Relaxed structures from a DFT study of AlH3(N(CH3)3) adsorbed on Al-terminated θ-CuAl2(001) precovered with 1.1 dmap per nm²

They can include metastable forms and reference structures, such as a clean host or a free molecule. Learned potentials proposed many of the starting structures, and made any amorphous part.

A slab (Al81C13Cu30H36N3O2), relaxed in rev-vdW-DF2 with the first 60 atoms held:
165
Lattice="13.5152 0 0 0 13.5152 0 0 0 27.5" pbc="T T F"
Al 2.275 0.068 6
Al 5.474 0.428 6
Al 13.447 2.275 6
Al 3.131 2.635 6
Al 7.681 2.771 6
Al 10.88 3.131 6
Al 5.338 4.978 6
Al 8.537 5.338 6
Al 13.087 5.474 6
Al 2.771 5.834 6
Al 10.744 7.681 6
Al 0.428 8.041 6
Al 4.978 8.177 6
Al 8.177 8.537 6
Al 2.635 10.384 6
Al 5.834 10.744 6
Al 10.384 10.88 6
Al 0.068 11.24 6
Al 8.041 13.087 6
Al 11.24 13.447 6
Cu 0 0 7.218
Cu 9.461 1.352 7.218
Cu 5.406 2.703 7.218
Cu 1.352 4.055 7.218
Cu 10.812 5.406 7.218
Cu 6.758 6.758 7.218
Cu 2.703 8.109 7.218
Cu 12.164 9.461 7.218
Cu 8.109 10.812 7.218
Cu 4.055 12.164 7.218
Al 3.987 0.924 8.435
Al 7.186 1.284 8.435
Al 11.736 1.419 8.435
Al 1.419 1.779 8.435
Al 9.393 3.627 8.435
Al 12.591 3.987 8.435
Al 3.627 4.122 8.435
Al 6.826 4.482 8.435
Al 1.284 6.33 8.435
Al 4.482 6.69 8.435
Al 9.033 6.826 8.435
Al 12.232 7.186 8.435
Al 6.69 9.033 8.435
Al 9.889 9.393 8.435
Al 0.924 9.529 8.435
Al 4.122 9.889 8.435
Al 12.096 11.736 8.435
Al 1.779 12.096 8.435
Al 6.33 12.232 8.435
Al 9.529 12.591 8.435
Cu 0 0 9.653
Cu 9.461 1.352 9.653
Cu 5.406 2.703 9.653
Cu 1.352 4.055 9.653
Cu 10.812 5.406 9.653
Cu 6.758 6.758 9.653
Cu 2.703 8.109 9.653
Cu 12.164 9.461 9.653
Cu 8.109 10.812 9.653
Cu 4.055 12.164 9.653
Al 7.982 13.114 10.746
Al 2.295 0.113 10.751
Al 13.426 2.256 10.81
Al 3.148 2.637 10.844
Al 10.871 3.122 10.816
Al 8.518 5.315 10.785
Al 13.125 5.533 10.757
Al 2.803 5.831 10.773
Al 10.754 7.66 10.832
Al 0.452 8.037 10.821
Al 4.953 8.191 10.808
Al 8.243 8.496 10.757
Al 2.692 10.372 10.836
Al 5.81 10.746 10.809
Al 10.388 10.913 10.787
Al 0.113 11.237 10.781
Al 11.239 13.486 10.821
Al 5.451 0.433 10.85
Al 7.663 2.785 10.868
Al 5.358 4.96 10.866
Cu 1.339 4.001 12.113
Cu 10.823 5.405 12.116
Cu 6.726 6.789 12.1
Cu 12.139 9.426 12.121
Cu 8.095 10.774 12.095
Cu 13.441 0.038 12.161
Cu 9.507 1.397 12.164
Cu 5.408 2.688 12.157
Cu 2.732 8.151 12.175
Cu 4.085 12.125 12.179
Al 12.553 3.873 12.855
Al 6.558 9.074 12.851
Al 1.627 1.649 13.006
Al 9.189 3.754 13.011
Al 4.391 6.503 13.02
Al 0.886 9.641 13.017
Al 11.969 11.703 12.995
Al 1.748 12.147 12.994
Al 6.431 12.377 13.009
Al 9.461 12.568 13.006
Al 1.365 6.267 13.129
Al 12.375 7.119 13.07
Al 9.832 9.261 13.054
Al 7.303 1.307 13.226
Al 8.991 6.759 13.151
Al 4.112 0.821 13.303
Al 3.501 4.047 13.275
Al 6.693 4.712 13.391
Al 11.551 0.976 13.521
Al 3.662 10.059 13.531
O 12.138 2.686 14.225
O 5.383 9.495 14.231
Al 5.495 2.815 14.753
H 4.714 1.217 14.944
H 7.038 1.888 14.859
H 3.782 3.43 14.879
H 13.011 4.95 15.536
H 7.671 8.679 15.535
C 12.425 2.859 15.623
C 5.564 9.206 15.629
N 11.432 0.605 15.746
H 1.559 8.913 15.729
H 12.59 12.359 15.737
H 0.032 0.34 15.778
H 13.466 2.52 15.804
H 11.273 4.684 15.84
H 3.083 8.01 15.753
H 5.255 8.155 15.806
N 3.284 10.134 15.752
H 7.355 10.407 15.849
H 1.511 11.271 15.808
H 10.236 12.379 15.805
H 9.328 0.4 15.858
H 3.014 12.23 15.901
C 12.285 4.307 16.059
C 7.008 9.383 16.064
H 10.422 2.386 16.187
C 2.574 8.897 16.153
H 5.035 11.193 16.207
C 2.522 11.304 16.235
C 10.231 13.399 16.215
C 12.639 13.371 16.165
C 11.43 1.963 16.337
C 4.64 10.172 16.347
H 5.738 5.3 16.501
H 7.622 3.783 16.705
H 4.079 4.699 16.744
N 5.595 3.228 16.87
H 12.476 4.393 17.141
C 5.116 4.612 17.093
H 7.102 9.189 17.144
H 7.345 2.086 17.186
H 3.709 2.354 17.224
C 6.998 3.119 17.322
H 2.513 8.834 17.256
H 2.462 11.289 17.34
H 12.684 13.306 17.269
H 10.223 13.354 17.322
H 5.097 1.252 17.425
H 11.638 1.912 17.423
H 4.592 9.953 17.432
C 4.738 2.275 17.603
H 5.179 4.866 18.166
H 7.082 3.404 18.386
H 4.754 2.492 18.687

A slab (Al81C13Cu30H36N3O2), relaxed in rev-vdW-DF2 with the first 60 atoms held:
165
Lattice="13.5152 0 0 0 13.5152 0 0 0 27.5" pbc="T T F"
Al 2.275 0.068 6
Al 5.474 0.428 6
Al 13.447 2.275 6
Al 3.131 2.635 6
Al 7.681 2.771 6
Al 10.88 3.131 6
Al 5.338 4.978 6
Al 8.537 5.338 6
Al 13.087 5.474 6
Al 2.771 5.834 6
Al 10.744 7.681 6
Al 0.428 8.041 6
Al 4.978 8.177 6
Al 8.177 8.537 6
Al 2.635 10.384 6
Al 5.834 10.744 6
Al 10.384 10.88 6
Al 0.068 11.24 6
Al 8.041 13.087 6
Al 11.24 13.447 6
Cu 0 0 7.218
Cu 9.461 1.352 7.218
Cu 5.406 2.703 7.218
Cu 1.352 4.055 7.218
Cu 10.812 5.406 7.218
Cu 6.758 6.758 7.218
Cu 2.703 8.109 7.218
Cu 12.164 9.461 7.218
Cu 8.109 10.812 7.218
Cu 4.055 12.164 7.218
Al 3.987 0.924 8.435
Al 7.186 1.284 8.435
Al 11.736 1.419 8.435
Al 1.419 1.779 8.435
Al 9.393 3.627 8.435
Al 12.591 3.987 8.435
Al 3.627 4.122 8.435
Al 6.826 4.482 8.435
Al 1.284 6.33 8.435
Al 4.482 6.69 8.435
Al 9.033 6.826 8.435
Al 12.232 7.186 8.435
Al 6.69 9.033 8.435
Al 9.889 9.393 8.435
Al 0.924 9.529 8.435
Al 4.122 9.889 8.435
Al 12.096 11.736 8.435
Al 1.779 12.096 8.435
Al 6.33 12.232 8.435
Al 9.529 12.591 8.435
Cu 0 0 9.653
Cu 9.461 1.352 9.653
Cu 5.406 2.703 9.653
Cu 1.352 4.055 9.653
Cu 10.812 5.406 9.653
Cu 6.758 6.758 9.653
Cu 2.703 8.109 9.653
Cu 12.164 9.461 9.653
Cu 8.109 10.812 9.653
Cu 4.055 12.164 9.653
Al 2.296 0.122 10.748
Al 13.432 2.257 10.807
Al 3.14 2.651 10.845
Al 10.879 3.113 10.81
Al 5.321 4.965 10.841
Al 8.521 5.293 10.763
Al 13.118 5.529 10.76
Al 2.788 5.832 10.779
Al 10.747 7.656 10.827
Al 0.447 8.038 10.825
Al 4.95 8.194 10.81
Al 8.24 8.493 10.755
Al 2.683 10.377 10.829
Al 5.819 10.751 10.818
Al 10.385 10.904 10.793
Al 0.113 11.238 10.777
Al 7.992 13.12 10.755
Al 11.237 13.482 10.818
Al 5.472 0.451 10.872
Al 7.661 2.737 10.882
Cu 1.339 4.015 12.126
Cu 10.809 5.388 12.117
Cu 6.705 6.766 12.11
Cu 12.135 9.419 12.121
Cu 8.093 10.777 12.101
Cu 13.435 0.032 12.152
Cu 9.517 1.376 12.15
Cu 5.388 2.71 12.16
Cu 2.719 8.16 12.174
Cu 4.104 12.115 12.171
Al 12.546 3.864 12.858
Al 6.565 9.06 12.853
Al 1.565 1.676 13.002
Al 9.204 3.716 13.024
Al 4.356 6.49 13.011
Al 0.886 9.66 13.016
Al 11.978 11.691 12.998
Al 1.76 12.162 12.991
Al 6.471 12.453 13.006
Al 9.47 12.56 13.013
Al 1.332 6.287 13.12
Al 8.971 6.728 13.144
Al 12.342 7.117 13.072
Al 9.821 9.237 13.052
Al 4.013 0.809 13.234
Al 3.505 4.012 13.301
Al 6.746 4.61 13.272
Al 7.397 1.447 13.412
Al 11.558 0.96 13.523
Al 3.673 10.059 13.524
O 12.119 2.68 14.23
O 5.388 9.486 14.226
Al 5.498 2.641 14.767
H 4.586 1.086 14.867
H 3.896 3.405 14.93
H 6.12 4.352 14.875
H 12.896 4.978 15.546
H 7.691 8.715 15.538
C 12.391 2.866 15.631
C 5.583 9.238 15.629
N 11.477 0.578 15.748
H 1.58 8.952 15.748
N 3.304 10.172 15.744
H 12.703 12.379 15.72
H 0.086 0.395 15.751
H 13.443 2.568 15.819
H 11.168 4.646 15.837
H 3.105 8.049 15.775
H 5.278 8.192 15.838
H 7.371 10.451 15.8
H 1.53 11.309 15.798
H 10.356 12.303 15.822
H 9.384 0.283 15.884
H 3.034 12.269 15.861
C 7.029 9.433 16.048
C 12.191 4.308 16.064
C 12.718 13.392 16.149
H 10.405 2.321 16.191
C 2.597 8.941 16.166
H 5.058 11.239 16.161
C 2.546 11.348 16.215
C 10.313 13.321 16.233
C 11.427 1.933 16.341
C 4.663 10.221 16.329
H 7.897 2.385 16.612
H 6.303 0.56 16.844
H 7.352 4.069 16.783
N 5.824 2.612 16.905
H 12.371 4.402 17.147
H 5.01 4.542 17.149
H 7.13 9.272 17.134
H 4.602 0.921 17.241
C 7.214 3.048 17.162
H 2.544 8.891 17.27
H 2.497 11.351 17.322
H 10.321 13.278 17.339
H 12.781 13.328 17.253
C 5.641 1.234 17.407
H 11.636 1.888 17.428
H 3.849 3.208 17.367
H 4.622 10.029 17.419
C 4.878 3.534 17.567
H 7.432 3.013 18.245
H 5.878 1.183 18.486
H 5.058 3.557 18.657

A slab (Al81C13Cu30H36N3O2), relaxed in rev-vdW-DF2 with the first 60 atoms held:
165
Lattice="13.5152 0 0 0 13.5152 0 0 0 27.5" pbc="T T F"
Al 2.275 0.068 6
Al 5.474 0.428 6
Al 13.447 2.275 6
Al 3.131 2.635 6
Al 7.681 2.771 6
Al 10.88 3.131 6
Al 5.338 4.978 6
Al 8.537 5.338 6
Al 13.087 5.474 6
Al 2.771 5.834 6
Al 10.744 7.681 6
Al 0.428 8.041 6
Al 4.978 8.177 6
Al 8.177 8.537 6
Al 2.635 10.384 6
Al 5.834 10.744 6
Al 10.384 10.88 6
Al 0.068 11.24 6
Al 8.041 13.087 6
Al 11.24 13.447 6
Cu 0 0 7.218
Cu 9.461 1.352 7.218
Cu 5.406 2.703 7.218
Cu 1.352 4.055 7.218
Cu 10.812 5.406 7.218
Cu 6.758 6.758 7.218
Cu 2.703 8.109 7.218
Cu 12.164 9.461 7.218
Cu 8.109 10.812 7.218
Cu 4.055 12.164 7.218
Al 3.987 0.924 8.435
Al 7.186 1.284 8.435
Al 11.736 1.419 8.435
Al 1.419 1.779 8.435
Al 9.393 3.627 8.435
Al 12.591 3.987 8.435
Al 3.627 4.122 8.435
Al 6.826 4.482 8.435
Al 1.284 6.33 8.435
Al 4.482 6.69 8.435
Al 9.033 6.826 8.435
Al 12.232 7.186 8.435
Al 6.69 9.033 8.435
Al 9.889 9.393 8.435
Al 0.924 9.529 8.435
Al 4.122 9.889 8.435
Al 12.096 11.736 8.435
Al 1.779 12.096 8.435
Al 6.33 12.232 8.435
Al 9.529 12.591 8.435
Cu 0 0 9.653
Cu 9.461 1.352 9.653
Cu 5.406 2.703 9.653
Cu 1.352 4.055 9.653
Cu 10.812 5.406 9.653
Cu 6.758 6.758 9.653
Cu 2.703 8.109 9.653
Cu 12.164 9.461 9.653
Cu 8.109 10.812 9.653
Cu 4.055 12.164 9.653
Al 8.517 5.275 10.742
Al 2.825 5.807 10.746
Al 2.289 0.102 10.772
Al 13.455 2.292 10.811
Al 3.135 2.641 10.847
Al 10.901 3.147 10.805
Al 13.086 5.425 10.828
Al 10.696 7.678 10.777
Al 0.423 8.006 10.788
Al 5.001 8.182 10.81
Al 8.124 8.543 10.833
Al 2.568 10.424 10.754
Al 5.867 10.74 10.814
Al 10.363 10.878 10.826
Al 0.062 11.258 10.827
Al 8.026 13.098 10.789
Al 11.207 13.386 10.758
Al 5.495 0.448 10.861
Al 7.658 2.731 10.875
Al 5.348 4.963 10.852
Cu 13.502 -0.001 12.111
Cu 9.497 1.385 12.102
Cu 2.724 8.138 12.1
Cu 12.19 9.491 12.12
Cu 4.106 12.147 12.118
Cu 5.386 2.697 12.158
Cu 1.32 4.023 12.173
Cu 10.882 5.356 12.162
Cu 6.713 6.8 12.166
Cu 8.095 10.761 12.173
Al 4.256 9.851 12.849
Al 11.789 1.54 12.855
Al 1.567 1.682 13.015
Al 9.207 3.723 13.014
Al 1.339 6.361 13.005
Al 4.355 6.482 13.011
Al 9.044 6.742 12.998
Al 12.343 7.217 12.994
Al 9.926 9.249 13.014
Al 6.464 12.445 13.004
Al 0.987 9.659 13.05
Al 11.974 11.791 13.074
Al 1.821 12.162 13.13
Al 9.476 12.638 13.134
Al 4.007 0.79 13.239
Al 3.526 3.994 13.299
Al 6.743 4.59 13.269
Al 7.427 1.426 13.411
Al 12.782 4.438 13.527
Al 7.148 8.859 13.524
O 12.197 2.724 14.23
O 5.431 9.426 14.224
Al 5.51 2.604 14.758
H 4.589 1.068 14.863
H 3.915 3.395 14.94
H 6.132 4.321 14.883
H 11.289 0.473 15.536
H 3.156 10.28 15.527
C 11.884 2.561 15.625
C 5.258 9.732 15.619
H 11.723 6.578 15.729
N 7.528 8.783 15.749
H 9.267 9.982 15.721
H 7.754 10.904 15.748
H 10.841 2.906 15.785
N 12.877 4.814 15.753
H 10.763 5.084 15.763
H 0.56 6.552 15.811
H 9.289 7.625 15.807
H 5.579 10.781 15.784
H 13.023 0.732 15.873
H 1.465 5.015 15.888
H 7.774 6.686 15.893
H 3.455 8.551 15.855
C 12.009 1.115 16.07
C 3.813 9.573 16.059
C 8.254 10.011 16.147
H 0.364 3.034 16.217
C 0.56 5.537 16.23
C 11.668 5.566 16.158
C 8.276 7.604 16.232
H 5.767 7.745 16.211
C 12.87 3.458 16.349
C 6.173 8.762 16.344
H 7.96 2.619 16.545
H 6.701 0.533 16.626
N 5.885 2.459 16.882
H 7.143 4.158 16.913
H 4.973 0.559 17.063
H 11.797 1.035 17.148
H 3.725 9.779 17.138
C 7.19 3.093 17.172
C 5.946 1.029 17.255
H 4.763 4.193 17.314
H 0.555 5.591 17.335
H 11.611 5.633 17.262
H 8.333 7.616 17.338
H 8.317 10.075 17.251
H 3.849 2.664 17.396
H 12.646 3.514 17.432
H 6.223 8.988 17.427
C 4.81 3.141 17.629
H 7.442 2.975 18.242
H 6.211 0.924 18.322
H 4.997 3.087 18.717

A slab (Al81C13Cu30H36N3O2), relaxed in rev-vdW-DF2 with the first 60 atoms held:
165
Lattice="13.5152 0 0 0 13.5152 0 0 0 27.5" pbc="T T F"
Al 2.275 0.068 6
Al 5.474 0.428 6
Al 13.447 2.275 6
Al 3.131 2.635 6
Al 7.681 2.771 6
Al 10.88 3.131 6
Al 5.338 4.978 6
Al 8.537 5.338 6
Al 13.087 5.474 6
Al 2.771 5.834 6
Al 10.744 7.681 6
Al 0.428 8.041 6
Al 4.978 8.177 6
Al 8.177 8.537 6
Al 2.635 10.384 6
Al 5.834 10.744 6
Al 10.384 10.88 6
Al 0.068 11.24 6
Al 8.041 13.087 6
Al 11.24 13.447 6
Cu 0 0 7.218
Cu 9.461 1.352 7.218
Cu 5.406 2.703 7.218
Cu 1.352 4.055 7.218
Cu 10.812 5.406 7.218
Cu 6.758 6.758 7.218
Cu 2.703 8.109 7.218
Cu 12.164 9.461 7.218
Cu 8.109 10.812 7.218
Cu 4.055 12.164 7.218
Al 3.987 0.924 8.435
Al 7.186 1.284 8.435
Al 11.736 1.419 8.435
Al 1.419 1.779 8.435
Al 9.393 3.627 8.435
Al 12.591 3.987 8.435
Al 3.627 4.122 8.435
Al 6.826 4.482 8.435
Al 1.284 6.33 8.435
Al 4.482 6.69 8.435
Al 9.033 6.826 8.435
Al 12.232 7.186 8.435
Al 6.69 9.033 8.435
Al 9.889 9.393 8.435
Al 0.924 9.529 8.435
Al 4.122 9.889 8.435
Al 12.096 11.736 8.435
Al 1.779 12.096 8.435
Al 6.33 12.232 8.435
Al 9.529 12.591 8.435
Cu 0 0 9.653
Cu 9.461 1.352 9.653
Cu 5.406 2.703 9.653
Cu 1.352 4.055 9.653
Cu 10.812 5.406 9.653
Cu 6.758 6.758 9.653
Cu 2.703 8.109 9.653
Cu 12.164 9.461 9.653
Cu 8.109 10.812 9.653
Cu 4.055 12.164 9.653
Al 8.516 5.275 10.742
Al 2.824 5.807 10.747
Al 2.288 0.102 10.773
Al 13.455 2.291 10.811
Al 3.134 2.641 10.848
Al 10.901 3.147 10.805
Al 13.086 5.424 10.828
Al 10.695 7.679 10.777
Al 0.424 8.006 10.788
Al 5.001 8.182 10.81
Al 8.123 8.543 10.833
Al 2.568 10.424 10.754
Al 5.867 10.74 10.814
Al 10.362 10.878 10.826
Al 0.062 11.258 10.828
Al 8.026 13.098 10.789
Al 11.206 13.386 10.759
Al 5.494 0.448 10.862
Al 7.658 2.732 10.873
Al 5.348 4.963 10.851
Cu 9.498 1.385 12.101
Cu 2.724 8.137 12.1
Cu 12.19 9.491 12.12
Cu 4.106 12.147 12.118
Cu 13.502 13.514 12.112
Cu 5.385 2.697 12.158
Cu 1.319 4.023 12.174
Cu 10.881 5.356 12.161
Cu 6.712 6.8 12.166
Cu 8.094 10.76 12.172
Al 4.255 9.851 12.85
Al 11.79 1.54 12.854
Al 1.566 1.682 13.017
Al 9.205 3.724 13.011
Al 1.339 6.361 13.007
Al 4.354 6.48 13.011
Al 9.043 6.743 12.997
Al 12.344 7.217 12.992
Al 9.926 9.25 13.015
Al 0.986 9.658 13.05
Al 6.463 12.443 13.005
Al 11.972 11.791 13.075
Al 1.821 12.16 13.131
Al 9.474 12.638 13.133
Al 4.006 0.79 13.239
Al 3.526 3.992 13.302
Al 6.742 4.59 13.27
Al 7.426 1.424 13.404
Al 12.78 4.439 13.527
Al 7.147 8.859 13.524
O 12.194 2.726 14.23
O 5.43 9.426 14.225
Al 5.512 2.6 14.758
H 4.588 1.066 14.862
H 3.92 3.394 14.945
H 6.135 4.316 14.885
H 11.209 0.505 15.529
H 3.142 10.246 15.529
C 11.842 2.582 15.617
C 5.248 9.714 15.622
H 10.802 2.948 15.747
H 11.743 6.604 15.719
N 7.525 8.781 15.748
H 9.253 9.997 15.726
H 7.731 10.904 15.748
N 12.864 4.819 15.756
H 10.756 5.128 15.758
H 0.58 6.535 15.813
H 9.296 7.64 15.806
H 3.455 8.516 15.84
H 5.56 10.764 15.799
H 12.938 0.733 15.91
H 1.456 4.982 15.898
H 7.79 6.686 15.891
C 11.927 1.137 16.077
C 3.803 9.539 16.056
C 8.238 10.015 16.149
H 0.317 3.026 16.247
C 0.559 5.521 16.235
C 11.669 5.596 16.153
C 8.284 7.609 16.23
H 5.771 7.726 16.199
C 6.169 8.746 16.341
C 12.827 3.467 16.358
H 7.967 2.672 16.531
H 6.79 0.537 16.578
N 5.902 2.426 16.877
H 7.096 4.17 16.948
H 5.063 0.489 17.016
H 11.685 1.07 17.149
H 3.71 9.732 17.137
C 6.018 0.99 17.218
C 7.184 3.1 17.177
H 0.551 5.579 17.341
H 11.611 5.671 17.256
H 8.339 7.62 17.337
H 8.297 10.08 17.253
H 3.861 2.542 17.398
H 12.583 3.53 17.436
H 4.718 4.106 17.354
H 6.216 8.963 17.425
C 4.805 3.049 17.642
H 7.449 2.961 18.241
H 6.288 0.873 18.283
H 4.995 2.974 18.728

A slab (Al81C13Cu30H36N3O2), relaxed in rev-vdW-DF2 with the first 60 atoms held:
165
Lattice="13.5152 0 0 0 13.5152 0 0 0 27.5" pbc="T T F"
Al 2.275 0.068 6
Al 5.474 0.428 6
Al 13.447 2.275 6
Al 3.131 2.635 6
Al 7.681 2.771 6
Al 10.88 3.131 6
Al 5.338 4.978 6
Al 8.537 5.338 6
Al 13.087 5.474 6
Al 2.771 5.834 6
Al 10.744 7.681 6
Al 0.428 8.041 6
Al 4.978 8.177 6
Al 8.177 8.537 6
Al 2.635 10.384 6
Al 5.834 10.744 6
Al 10.384 10.88 6
Al 0.068 11.24 6
Al 8.041 13.087 6
Al 11.24 13.447 6
Cu 0 0 7.218
Cu 9.461 1.352 7.218
Cu 5.406 2.703 7.218
Cu 1.352 4.055 7.218
Cu 10.812 5.406 7.218
Cu 6.758 6.758 7.218
Cu 2.703 8.109 7.218
Cu 12.164 9.461 7.218
Cu 8.109 10.812 7.218
Cu 4.055 12.164 7.218
Al 3.987 0.924 8.435
Al 7.186 1.284 8.435
Al 11.736 1.419 8.435
Al 1.419 1.779 8.435
Al 9.393 3.627 8.435
Al 12.591 3.987 8.435
Al 3.627 4.122 8.435
Al 6.826 4.482 8.435
Al 1.284 6.33 8.435
Al 4.482 6.69 8.435
Al 9.033 6.826 8.435
Al 12.232 7.186 8.435
Al 6.69 9.033 8.435
Al 9.889 9.393 8.435
Al 0.924 9.529 8.435
Al 4.122 9.889 8.435
Al 12.096 11.736 8.435
Al 1.779 12.096 8.435
Al 6.33 12.232 8.435
Al 9.529 12.591 8.435
Cu 0 0 9.653
Cu 9.461 1.352 9.653
Cu 5.406 2.703 9.653
Cu 1.352 4.055 9.653
Cu 10.812 5.406 9.653
Cu 6.758 6.758 9.653
Cu 2.703 8.109 9.653
Cu 12.164 9.461 9.653
Cu 8.109 10.812 9.653
Cu 4.055 12.164 9.653
Al 13.119 5.533 10.745
Al 2.294 0.094 10.787
Al 5.476 0.426 10.806
Al 13.419 2.268 10.798
Al 3.128 2.623 10.799
Al 7.689 2.793 10.801
Al 10.884 3.107 10.812
Al 5.304 4.989 10.793
Al 8.523 5.333 10.807
Al 2.767 5.835 10.813
Al 10.732 7.666 10.809
Al 0.45 8.038 10.81
Al 4.957 8.198 10.798
Al 8.23 8.507 10.756
Al 2.688 10.368 10.839
Al 5.799 10.735 10.807
Al 10.399 10.926 10.773
Al 0.114 11.23 10.77
Al 8.008 13.117 10.785
Al 11.25 13.498 10.833
Cu 5.406 2.717 12.095
Cu 1.341 4.028 12.115
Cu 10.8 5.389 12.12
Cu 6.725 6.769 12.117
Cu 12.132 9.424 12.109
Cu 8.067 10.801 12.107
Cu 13.448 0.06 12.171
Cu 9.496 1.365 12.17
Cu 2.735 8.155 12.183
Cu 4.061 12.126 12.172
Al 12.557 3.881 12.858
Al 6.55 9.064 12.855
Al 1.576 1.719 13.022
Al 9.236 3.682 13.038
Al 4.416 6.534 13.027
Al 12.335 7.117 13.015
Al 9.829 9.309 13.025
Al 0.873 9.602 13.028
Al 12.038 11.69 13.016
Al 1.708 12.096 12.978
Al 6.379 12.389 13.031
Al 9.539 12.524 12.985
Al 4.061 0.916 13.14
Al 7.195 1.355 13.127
Al 3.596 4.058 13.138
Al 6.762 4.515 13.128
Al 1.299 6.306 13.112
Al 9.009 6.82 13.119
Al 11.544 0.987 13.546
Al 3.657 10.078 13.555
O 12.141 2.702 14.229
O 5.374 9.483 14.229
H 13.044 4.947 15.537
H 7.592 8.53 15.531
C 12.426 2.869 15.633
C 5.528 9.183 15.63
N 11.392 0.636 15.737
N 3.305 10.231 15.736
H 13.5 0.335 15.847
H 9.279 0.497 15.839
H 13.459 2.512 15.818
H 5.155 8.153 15.804
H 1.515 9.118 15.755
H 1.595 11.47 15.794
H 3.16 12.344 15.798
H 12.527 12.368 15.751
H 10.14 12.451 15.753
H 11.302 4.707 15.855
H 11.531 7.377 15.892
H 2.984 8.124 15.851
H 12.743 8.689 15.906
H 7.385 10.274 15.865
C 12.311 4.318 16.067
C 6.977 9.27 16.069
H 10.411 2.435 16.192
C 2.519 9.058 16.195
H 9.831 9.112 16.183
H 5.11 11.2 16.194
C 2.622 11.467 16.184
C 12.571 13.374 16.191
C 10.163 13.459 16.188
C 11.41 1.992 16.339
C 4.66 10.203 16.339
H 11.112 10.354 16.262
C 12.202 7.971 16.537
C 10.508 9.658 16.861
H 12.92 7.307 17.038
H 12.511 4.401 17.148
H 7.056 9.061 17.148
H 2.432 9.06 17.296
H 2.583 11.5 17.287
H 12.574 13.285 17.291
H 10.152 13.389 17.291
H 11.614 1.927 17.424
H 4.593 9.998 17.424
N 11.413 8.71 17.554
H 9.928 10.22 17.607
H 9.928 7.189 17.696
H 13.407 10.715 17.705
C 10.614 7.751 18.353
Al 12.677 9.755 18.776
H 11.291 7.053 18.861
H 10.036 8.301 19.107
H 0.072 8.57 19.378
H 11.625 10.477 19.758
